Relaxed structures from a DFT study of Hf(N(CH3)2)(NH) adsorbed on Hf/N-terminated HfN(100)

They can include metastable forms and reference structures, such as a clean host or a free molecule. Learned potentials proposed many of the starting structures, and made any amorphous part.

A slab (C2H7Hf41N42), relaxed in rev-vdW-DF2 with the first 40 atoms held:
92
Lattice="10.1277 0 0 0 10.1277 0 0 0 25" pbc="T T F"
N 0.01 0 6
Hf 5.074 0 6
N 3.048 1.013 6
Hf 8.112 1.013 6
Hf 1.023 2.026 6
N 6.087 2.026 6
Hf 4.061 3.038 6
N 9.125 3.038 6
N 2.035 4.051 6
Hf 7.099 4.051 6
Hf 0.01 5.064 6
N 5.074 5.064 6
Hf 3.048 6.077 6
N 8.112 6.077 6
N 1.023 7.089 6
Hf 6.087 7.089 6
N 4.061 8.102 6
Hf 9.125 8.102 6
Hf 2.035 9.115 6
N 7.099 9.115 6
Hf 0.01 0 8.265
N 5.074 0 8.265
Hf 3.048 1.013 8.265
N 8.112 1.013 8.265
N 1.023 2.026 8.265
Hf 6.087 2.026 8.265
N 4.061 3.038 8.265
Hf 9.125 3.038 8.265
Hf 2.035 4.051 8.265
N 7.099 4.051 8.265
N 0.01 5.064 8.265
Hf 5.074 5.064 8.265
N 3.048 6.077 8.265
Hf 8.112 6.077 8.265
Hf 1.023 7.089 8.265
N 6.087 7.089 8.265
Hf 4.061 8.102 8.265
N 9.125 8.102 8.265
N 2.035 9.115 8.265
Hf 7.099 9.115 8.265
Hf 8.081 1.005 10.528
Hf 1.035 2.015 10.526
N 6.081 2.018 10.547
Hf 4.071 3.01 10.527
Hf 7.086 4.031 10.532
Hf 0.009 5.063 10.511
Hf 3.062 6.097 10.525
Hf 6.07 7.117 10.52
Hf 9.112 8.113 10.524
Hf 2.068 9.117 10.52
N 0.012 0 10.56
N 3.051 1.008 10.561
N 9.127 3.035 10.551
N 2.04 4.056 10.556
N 5.074 5.065 10.554
N 8.103 6.073 10.559
N 1.022 7.093 10.559
N 4.061 8.101 10.585
N 7.093 9.116 10.56
Hf 5.071 10.122 10.624
Hf 0.007 0 12.7
Hf 9.136 3.037 12.702
Hf 2.026 4.069 12.699
Hf 5.079 5.055 12.699
Hf 8.118 6.054 12.701
Hf 0.999 7.087 12.703
N 8.132 1.02 12.801
Hf 2.973 1.054 12.796
Hf 6.12 2.089 12.824
N 4.047 3.059 12.798
N 7.11 4.073 12.849
N 0.01 5.061 12.843
N 6.102 7.063 12.769
N 2.007 9.108 12.772
Hf 7.174 9.075 12.796
N 5.072 10.124 12.835
N 1.004 2.031 12.866
N 3.038 6.06 12.851
N 9.139 8.09 12.862
Hf 4.025 8.032 12.961
Hf 5.092 0.024 14.897
N 4.205 8.37 15.075
N 6.083 2.039 15.21
H 4.258 3.09 15.447
H 8.014 1.199 15.459
H 7.982 2.998 15.485
H 5.723 4.139 15.472
H 3.859 7.668 15.733
C 7.433 2.073 15.787
C 5.306 3.148 15.777
H 7.402 2.078 16.894
H 5.326 3.132 16.884

A slab (C2H7Hf41N42), relaxed in rev-vdW-DF2 with the first 40 atoms held:
92
Lattice="10.1277 0 0 0 10.1277 0 0 0 25" pbc="T T F"
N 0.01 0 6
Hf 5.074 0 6
N 3.048 1.013 6
Hf 8.112 1.013 6
Hf 1.023 2.026 6
N 6.087 2.026 6
Hf 4.061 3.038 6
N 9.125 3.038 6
N 2.035 4.051 6
Hf 7.099 4.051 6
Hf 0.01 5.064 6
N 5.074 5.064 6
Hf 3.048 6.077 6
N 8.112 6.077 6
N 1.023 7.089 6
Hf 6.087 7.089 6
N 4.061 8.102 6
Hf 9.125 8.102 6
Hf 2.035 9.115 6
N 7.099 9.115 6
Hf 0.01 0 8.265
N 5.074 0 8.265
Hf 3.048 1.013 8.265
N 8.112 1.013 8.265
N 1.023 2.026 8.265
Hf 6.087 2.026 8.265
N 4.061 3.038 8.265
Hf 9.125 3.038 8.265
Hf 2.035 4.051 8.265
N 7.099 4.051 8.265
N 0.01 5.064 8.265
Hf 5.074 5.064 8.265
N 3.048 6.077 8.265
Hf 8.112 6.077 8.265
Hf 1.023 7.089 8.265
N 6.087 7.089 8.265
Hf 4.061 8.102 8.265
N 9.125 8.102 8.265
N 2.035 9.115 8.265
Hf 7.099 9.115 8.265
Hf 8.115 1.015 10.515
Hf 1.033 2.037 10.525
N 6.082 2.022 10.55
Hf 4.052 3.054 10.52
Hf 7.096 4.054 10.524
Hf 0.042 5.077 10.52
Hf 6.067 7.089 10.519
Hf 9.152 8.09 10.521
Hf 2.043 9.081 10.52
Hf 5.068 10.112 10.521
N 0.017 0 10.559
N 3.051 1.004 10.561
N 9.13 3.046 10.56
N 2.037 4.057 10.574
N 5.062 5.07 10.57
Hf 3.032 6.086 10.628
N 8.117 6.077 10.555
N 1.017 7.091 10.571
N 4.056 8.1 10.571
N 7.11 9.111 10.555
Hf 0.011 0.02 12.702
Hf 3.057 1.008 12.705
Hf 6.092 2.014 12.7
Hf 9.113 3.033 12.706
Hf 5.12 5.037 12.749
Hf 8.106 6.073 12.695
Hf 7.12 9.122 12.7
N 8.117 1.011 12.848
N 4.079 3.007 12.804
Hf 2.038 3.981 12.809
N 10.114 5.046 12.766
N 6.123 7.1 12.803
Hf 4.124 8.141 12.807
N 9.112 8.112 12.829
N 2.033 9.144 12.768
N 5.086 0.007 12.858
N 1.024 2.012 12.858
N 7.113 4.047 12.859
N 3.034 6.083 12.853
Hf 0.974 7.116 12.955
Hf 3.037 6.093 15.031
N 1.242 6.978 15.032
H 5.866 4.745 15.805
H 0.64 7.276 15.803
N 4.144 5.576 16.687
C 5.444 4.958 16.805
H 6.169 5.61 17.337
H 5.4 3.995 17.356
H 2.567 6.341 17.871
C 3.56 5.87 17.985
H 3.419 4.954 18.595
H 4.188 6.569 18.574

A slab (C2H7Hf41N42), relaxed in rev-vdW-DF2 with the first 40 atoms held:
92
Lattice="10.1277 0 0 0 10.1277 0 0 0 25" pbc="T T F"
N 0.01 0 6
Hf 5.074 0 6
N 3.048 1.013 6
Hf 8.112 1.013 6
Hf 1.023 2.026 6
N 6.087 2.026 6
Hf 4.061 3.038 6
N 9.125 3.038 6
N 2.035 4.051 6
Hf 7.099 4.051 6
Hf 0.01 5.064 6
N 5.074 5.064 6
Hf 3.048 6.077 6
N 8.112 6.077 6
N 1.023 7.089 6
Hf 6.087 7.089 6
N 4.061 8.102 6
Hf 9.125 8.102 6
Hf 2.035 9.115 6
N 7.099 9.115 6
Hf 0.01 0 8.265
N 5.074 0 8.265
Hf 3.048 1.013 8.265
N 8.112 1.013 8.265
N 1.023 2.026 8.265
Hf 6.087 2.026 8.265
N 4.061 3.038 8.265
Hf 9.125 3.038 8.265
Hf 2.035 4.051 8.265
N 7.099 4.051 8.265
N 0.01 5.064 8.265
Hf 5.074 5.064 8.265
N 3.048 6.077 8.265
Hf 8.112 6.077 8.265
Hf 1.023 7.089 8.265
N 6.087 7.089 8.265
Hf 4.061 8.102 8.265
N 9.125 8.102 8.265
N 2.035 9.115 8.265
Hf 7.099 9.115 8.265
Hf 8.116 1.01 10.524
Hf 1.033 2.01 10.52
Hf 4.051 3.028 10.526
N 9.129 3.042 10.55
Hf 7.097 4.05 10.515
Hf 0.016 5.08 10.522
Hf 3.042 6.111 10.52
Hf 6.06 7.102 10.521
Hf 9.145 8.103 10.518
Hf 5.042 10.115 10.52
N 3.047 1.007 10.572
N 6.082 2.018 10.56
N 2.033 4.061 10.562
N 5.067 5.064 10.559
N 8.102 6.081 10.554
N 1.028 7.093 10.573
N 4.066 8.101 10.571
Hf 2.053 9.107 10.628
N 7.095 9.115 10.555
N 0.022 10.122 10.569
Hf 10.09 0.026 12.748
Hf 6.1 2.032 12.706
Hf 9.12 3.051 12.7
Hf 2.027 4.058 12.706
Hf 5.073 5.045 12.702
Hf 8.092 6.071 12.7
Hf 7.106 9.119 12.695
N 5.099 0.019 12.765
Hf 3.05 1.085 12.808
N 1.005 2.057 12.807
N 7.095 4.054 12.848
N 3.05 6.05 12.769
Hf 0.96 7.054 12.807
N 6.101 7.081 12.829
N 9.089 8.092 12.802
N 8.1 1.018 12.858
N 4.061 3.054 12.859
N 10.126 5.058 12.858
N 2.051 9.111 12.852
Hf 4.112 8.076 12.955
N 3.84 8.213 15.033
Hf 2.062 9.132 15.027
H 9.518 0.637 15.753
H 4.439 7.913 15.804
N 1.009 9.781 16.673
C 9.908 0.407 16.762
H 10.05 1.375 17.287
H 9.114 9.979 17.303
H 2.499 8.903 17.89
C 1.558 9.476 17.983
H 1.79 0.266 18.56
H 0.863 8.864 18.593
